Relaxed crystal structures

Ba2NiO4 (Pmn21), relaxed in r2SCAN+U:
{"group": "Pmn2_1", "cell": {"a": 5.896, "b": 7.624, "c": 10.293}, "sites": [["Ba", "2a", 0, 0.0921, 0], ["Ba", "2a", 0, 0.258, 0.3891], ["Ba", "2a", 0, 0.6204, 0.6622], ["Ba", "2a", 0, 0.7492, 0.2715], ["Ni", "2a", 0, 0.0422, 0.6613], ["Ni", "2a", 0, 0.5185, 0.999], ["O", "2a", 0, 0.2746, 0.6581], ["O", "2a", 0, 0.4113, 0.1529], ["O", "2a", 0, 0.7448, 0.9645], ["O", "2a", 0, 0.9417, 0.4996], ["O", "4b", 0.2411, 0.5647, 0.4386], ["O", "4b", 0.2495, 0.9541, 0.7349]]}

Ba6Ni5O16 (Cm), relaxed in r2SCAN+U:
{"group": "Cm", "cell": {"a": 9.846, "b": 16.849, "c": 4.764, "beta": 92.68}, "sites": [["Ba", "2a", 0, 0, 0], ["Ba", "2a", 0.3262, 0, 0.5596], ["Ba", "4b", 0.004, 0.3313, 0.0463], ["Ba", "4b", 0.3407, 0.3395, 0.527], ["Ni", "2a", 0.6974, 0, 0.1742], ["Ni", "4b", 0.1744, 0.1677, 0.7895], ["Ni", "4b", 0.1745, 0.167, 0.2895], ["O", "2a", 0.5165, 0, 0.203], ["O", "2a", 0.8267, 0, 0.4574], ["O", "4b", 0.0289, 0.1674, 0.0253], ["O", "4b", 0.1003, 0.0936, 0.5334], ["O", "4b", 0.1012, 0.2423, 0.5312], ["O", "4b", 0.2381, 0.4073, 0.0069], ["O", "4b", 0.2456, 0.093, 0.0449], ["O", "4b", 0.2469, 0.24, 0.0484], ["O", "4b", 0.3225, 0.1667, 0.554]]}

Rb9Ni8O17 (Imm2), relaxed in r2SCAN+U:
{"group": "Imm2", "cell": {"a": 50.686, "b": 4.998, "c": 5.381}, "sites": [["Rb", "2a", 0, 0, 0.98], ["O", "2b", 0.5, 0, 0.5574], ["Rb", "4c", 0.5358, 0, 0.9857], ["Rb", "4c", 0.6197, 0, 0.5174], ["Rb", "4c", 0.148, 0, 0.5142], ["Rb", "4c", 0.2358, 0, 0.0416], ["Ni", "4c", 0.0752, 0, 1.0034], ["Ni", "4c", 0.0762, 0, 0.5035], ["Ni", "4c", 0.6923, 0, 0.0289], ["Ni", "4c", 0.6915, 0, 0.5289], ["O", "4c", 0.0517, 0, 0.2482], ["O", "4c", 0.0518, 0, 0.7396], ["O", "4c", 0.0998, 0, 0.2586], ["O", "4c", 0.0997, 0, 0.7665], ["O", "4c", 0.6679, 0, 0.2663], ["O", "4c", 0.6679, 0, 0.7731], ["O", "4c", 0.7159, 0, 0.2915], ["O", "4c", 0.716, 0, 0.7847]]}

Rb9Ni8O17 (Cm), relaxed in r2SCAN+U:
{"group": "Cm", "cell": {"a": 7.337, "b": 50.919, "c": 7.335, "beta": 94.69}, "sites": [["Rb", "2a", 0.97, 0, 0.99], ["Rb", "2a", 0.4861, 0, 0.5052], ["O", "2a", 0.2943, 0, 0.1812], ["O", "2a", 0.1622, 0, 0.3135], ["Rb", "4b", 0.4518, 0.0399, 0.0234], ["Rb", "4b", 0.9992, 0.039, 0.4761], ["Rb", "4b", 0.2405, 0.1201, 0.2341], ["Rb", "4b", 0.7408, 0.1205, 0.7338], ["Rb", "4b", 0.239, 0.1481, 0.7356], ["Rb", "4b", 0.7389, 0.1481, 0.2354], ["Rb", "4b", 0.0025, 0.236, 0.9719], ["Rb", "4b", 0.5026, 0.236, 0.4716], ["Ni", "4b", -0.0237, 0.0757, 0.9832], ["Ni", "4b", 0.4916, 0.0757, 0.4986], ["Ni", "4b", 0.2331, 0.0767, 0.7396], ["Ni", "4b", 0.7355, 0.0767, 0.242], ["Ni", "4b", 0.4962, 0.1925, 0.9782], ["Ni", "4b", -0.0037, 0.1925, 0.4781], ["Ni", "4b", 0.2462, 0.1917, 0.2281], ["Ni", "4b", 0.7462, 0.1918, 0.7281], ["O", "4b", 0.0941, 0.0522, 0.857], ["O", "4b", 0.6186, 0.0522, 0.3814], ["O", "4b", 0.3649, 0.0523, 0.6342], ["O", "4b", 0.8411, 0.0524, 0.1105], ["O", "4b", 0.1092, 0.1001, 0.8613], ["O", "4b", 0.6129, 0.1001, 0.3649], ["O", "4b", 0.3674, 0.1, 0.6114], ["O", "4b", 0.8632, 0.1, 0.1073], ["O", "4b", 0.615, 0.1683, 0.8595], ["O", "4b", 0.1149, 0.1682, 0.3595], ["O", "4b", 0.3684, 0.1682, 0.1061], ["O", "4b", 0.8684, 0.1682, 0.6061], ["O", "4b", 0.6274, 0.216, 0.8468], ["O", "4b", 0.1276, 0.2159, 0.3468], ["O", "4b", 0.3739, 0.216, 0.1003], ["O", "4b", 0.8741, 0.216, 0.6001]]}

Rb9Ni8O17 (P1), relaxed in r2SCAN+U:
{"group": "P1", "cell": {"a": 23.857, "b": 5.177, "c": 5.411, "alpha": 89.91, "beta": 83.65, "gamma": 90.09}, "sites": [["Rb", "1a", 0.004, 0.03, 0.978], ["Rb", "1a", 0.0776, 0.1569, 0.4394], ["Rb", "1a", 0.2129, 0.1085, 0.8889], ["Rb", "1a", 0.272, 0.6071, 0.3639], ["Rb", "1a", 0.4569, 0.6094, 0.7966], ["Rb", "1a", 0.9532, 0.602, 0.5014], ["Rb", "1a", 0.7639, 0.6137, 0.1228], ["Rb", "1a", 0.7012, 0.1124, 0.6487], ["Rb", "1a", 0.5195, 0.11, 0.2654], ["Ni", "1a", 0.115, 0.5916, 0.9373], ["Ni", "1a", 0.1191, 0.647, 0.4367], ["Ni", "1a", 0.3681, 0.1089, 0.3267], ["Ni", "1a", 0.3664, 0.1091, 0.8278], ["Ni", "1a", 0.8568, 0.116, 0.0613], ["Ni", "1a", 0.855, 0.114, 0.562], ["Ni", "1a", 0.6108, 0.6114, 0.7086], ["Ni", "1a", 0.6124, 0.6111, 0.2078], ["O", "1a", 0.1036, 0.2503, 0.9329], ["O", "1a", 0.0641, 0.6603, 0.2153], ["O", "1a", 0.066, 0.6555, 0.6993], ["O", "1a", 0.1671, 0.5924, 0.168], ["O", "1a", 0.1692, 0.6258, 0.6705], ["O", "1a", 0.3163, 0.1101, 0.5888], ["O", "1a", 0.3162, 0.1088, 0.097], ["O", "1a", 0.4185, 0.1089, 0.5653], ["O", "1a", 0.4187, 0.1086, 0.0574], ["O", "1a", 0.9072, 0.1166, 0.2832], ["O", "1a", 0.9071, 0.1203, 0.7723], ["O", "1a", 0.8047, 0.1123, 0.342], ["O", "1a", 0.805, 0.1119, 0.8499], ["O", "1a", 0.6628, 0.6125, 0.9205], ["O", "1a", 0.663, 0.613, 0.4276], ["O", "1a", 0.5607, 0.6099, -0.0043], ["O", "1a", 0.5605, 0.6094, 0.4892]]}

Cs9Ni8O17 (Cm), relaxed in r2SCAN+U:
{"group": "Cm", "cell": {"a": 7.636, "b": 52.796, "c": 7.635, "beta": 90.12}, "sites": [["Cs", "2a", 0.97, 0, 0.99], ["Cs", "2a", 0.4678, 0, 0.4875], ["O", "2a", 0.2867, 0, 0.171], ["O", "2a", 0.1503, 0, 0.3073], ["Cs", "4b", 0.4498, 0.0408, 0.0079], ["Cs", "4b", 0.9832, 0.0401, 0.4742], ["Cs", "4b", 0.2326, 0.1199, 0.2242], ["Cs", "4b", 0.7327, 0.1199, 0.7241], ["Cs", "4b", 0.231, 0.1503, 0.7258], ["Cs", "4b", 0.7309, 0.1503, 0.2258], ["Cs", "4b", -0.005, 0.2347, 0.9616], ["Cs", "4b", 0.495, 0.2347, 0.4615], ["Ni", "4b", 0.9722, 0.0772, 0.9782], ["Ni", "4b", 0.4789, 0.0772, 0.4848], ["Ni", "4b", 0.225, 0.078, 0.7305], ["Ni", "4b", 0.7267, 0.078, 0.2323], ["Ni", "4b", 0.4885, 0.1929, 0.9681], ["Ni", "4b", 0.9885, 0.1929, 0.4681], ["Ni", "4b", 0.2385, 0.1922, 0.2181], ["Ni", "4b", 0.7385, 0.1922, 0.7181], ["O", "4b", 0.0914, 0.0545, 0.8541], ["O", "4b", 0.6039, 0.0546, 0.3665], ["O", "4b", 0.3504, 0.0547, 0.6185], ["O", "4b", 0.8393, 0.0547, 0.1074], ["O", "4b", 0.1031, 0.1006, 0.8528], ["O", "4b", 0.6035, 0.1006, 0.3533], ["O", "4b", 0.3569, 0.1006, 0.6004], ["O", "4b", 0.8561, 0.1006, 0.0997], ["O", "4b", 0.6075, 0.1696, 0.8493], ["O", "4b", 0.1074, 0.1696, 0.3492], ["O", "4b", 0.3604, 0.1695, 0.0963], ["O", "4b", 0.8604, 0.1695, 0.5964], ["O", "4b", 0.6195, 0.2155, 0.837], ["O", "4b", 0.1196, 0.2155, 0.337], ["O", "4b", 0.3665, 0.2156, 0.0899], ["O", "4b", 0.8666, 0.2156, 0.5899]]}

Cs9Ni8O17 (P1), relaxed in r2SCAN+U:
{"group": "P1", "cell": {"a": 24.464, "b": 5.679, "c": 5.43, "alpha": 89.93, "beta": 83.82, "gamma": 89.99}, "sites": [["Cs", "1a", 0, 0.04, 0.978], ["Cs", "1a", 0.1058, 0.1069, 0.432], ["Cs", "1a", 0.2109, 0.0377, 0.8853], ["Cs", "1a", 0.2667, 0.5606, 0.3595], ["Cs", "1a", 0.4493, 0.5603, 0.7952], ["Cs", "1a", 0.9438, 0.5612, 0.5004], ["Cs", "1a", 0.7614, 0.5604, 0.1197], ["Cs", "1a", 0.6918, 0.0559, 0.6483], ["Cs", "1a", 0.5189, 0.0558, 0.2613], ["Ni", "1a", 0.1052, 0.5598, 0.9292], ["Ni", "1a", 0.1051, 0.6042, 0.4291], ["Ni", "1a", 0.364, 0.0704, 0.3235], ["Ni", "1a", 0.3626, 0.0697, 0.8244], ["Ni", "1a", 0.8481, 0.0696, 0.0607], ["Ni", "1a", 0.8467, 0.0703, 0.5613], ["Ni", "1a", 0.6047, 0.5563, 0.7073], ["Ni", "1a", 0.606, 0.5563, 0.2066], ["O", "1a", 0.1057, 0.2459, 0.9314], ["O", "1a", 0.054, 0.6061, 0.2002], ["O", "1a", 0.0553, 0.5905, 0.6959], ["O", "1a", 0.1549, 0.5941, 0.1629], ["O", "1a", 0.1562, 0.6102, 0.6582], ["O", "1a", 0.314, 0.0998, 0.5848], ["O", "1a", 0.3139, 0.0987, 0.0929], ["O", "1a", 0.4125, 0.043, 0.5627], ["O", "1a", 0.4127, 0.0421, 0.0562], ["O", "1a", 0.8968, 0.0986, 0.282], ["O", "1a", 0.8967, 0.0982, 0.7741], ["O", "1a", 0.798, 0.0431, 0.3412], ["O", "1a", 0.7982, 0.0431, 0.8475], ["O", "1a", 0.6551, 0.5564, 0.9206], ["O", "1a", 0.6552, 0.5565, 0.4264], ["O", "1a", 0.5557, 0.5563, 0.9932], ["O", "1a", 0.5555, 0.5562, 0.4874]]}
